Relaxed structures: Cmcm NiB(010) on C2/m Al2O3(100)

2 cells of NiB(010) on 1 of Al2O3(100), with [001] along [010]; the film is strained by −1.9% and −3.5% in the plane and +2.8% along its normal. The learned potential PET-MAD placed the film on the substrate, for up to three pairs of terminations. DFT then relaxed up to 6 Å on each side of the interface, with the rest of the substrate held and the rest of the film rigid, and the same atoms of each slab alone.

The interface (16 Al, 12 B, 12 Ni and 24 O atoms), relaxed in r2SCAN+rVV10:
64
Lattice="2.9028 0 0 0 5.6097 0 0 0 46.08" pbc="T T F"
O 1.452 1.139 6.738
O 1.451 4.311 6.763
Al 0 5.534 6.997
Al 1.452 2.719 7.577
O 0.001 2.703 8.592
O 0.001 5.559 8.816
Al 1.452 5.522 9.782
Al 0.001 2.798 10.473
O 1.452 3.965 10.566
O 1.452 1.454 10.671
O 0 2.636 12.419
O 0 0.106 12.547
Al 1.451 1.284 12.589
Al 0 4.162 13.357
O 1.451 4.113 14.339
O 1.451 1.406 14.448
Al 0 1.357 15.43
Al 1.451 4.235 16.198
O 0 5.413 16.24
O 0 2.883 16.368
O 1.451 4.061 18.121
O 1.451 1.531 18.249
Al 0 2.709 18.291
Al 1.451 5.587 19.059
O 0 5.538 20.041
O 0 2.831 20.15
Al 1.451 2.782 21.131
Al 0 0.05 21.899
O 1.451 1.228 21.941
O 1.451 4.308 22.069
O 0 5.484 23.827
O 0 2.961 23.941
Al 1.451 4.133 23.997
Al 0 1.409 24.743
O 1.451 1.375 25.719
O 1.452 4.235 25.869
Al 0 4.214 26.858
Al 1.452 1.402 27.568
O 0 0.166 27.713
O 0 2.64 27.686
Ni 0.001 2.827 29.991
Ni 0.001 5.584 29.99
B 1.452 1.403 30.45
B 1.452 4.205 30.486
B 0.001 1.401 31.493
B 0.001 4.207 31.517
Ni 1.452 0.005 32.141
Ni 1.452 2.798 32.143
Ni 0.001 4.207 33.646
Ni 0.001 1.401 33.651
B 1.452 2.804 34.232
B 1.452 5.609 34.232
B 0 2.804 35.257
B 0 5.609 35.257
Ni 1.449 1.402 35.84
Ni 1.449 4.207 35.84
Ni 2.901 0 37.356
Ni 2.901 2.805 37.356
B 1.45 1.404 37.978
B 1.45 4.209 37.978
B 2.901 1.404 39.029
B 2.901 4.209 39.029
Ni 1.451 0.003 39.48
Ni 1.451 2.808 39.48

The strained slab of Cmcm NiB(010) alone (12 B and 12 Ni atoms), relaxed in r2SCAN+rVV10:
24
Lattice="2.9028 0 0 0 5.6097 0 0 0 23.04" pbc="T T F"
Ni 0.003 2.804 6.785
Ni 0.003 5.609 6.785
B 1.455 1.402 7.223
B 1.455 4.207 7.223
B 0.003 1.402 8.279
B 0.003 4.207 8.279
Ni 1.455 2.804 8.916
Ni 1.455 5.609 8.916
Ni 0.004 1.402 10.423
Ni 0.004 4.207 10.423
B 1.455 2.804 11.007
B 1.455 5.609 11.007
B 0.003 2.804 12.03
B 0.003 5.608 12.03
Ni 1.452 1.401 12.612
Ni 1.452 4.206 12.612
Ni 0.001 0 14.129
Ni 0.001 2.805 14.129
B 1.453 1.404 14.751
B 1.453 4.209 14.751
B 0.001 1.403 15.802
B 0.001 4.208 15.802
Ni 1.454 0.003 16.253
Ni 1.454 2.807 16.253
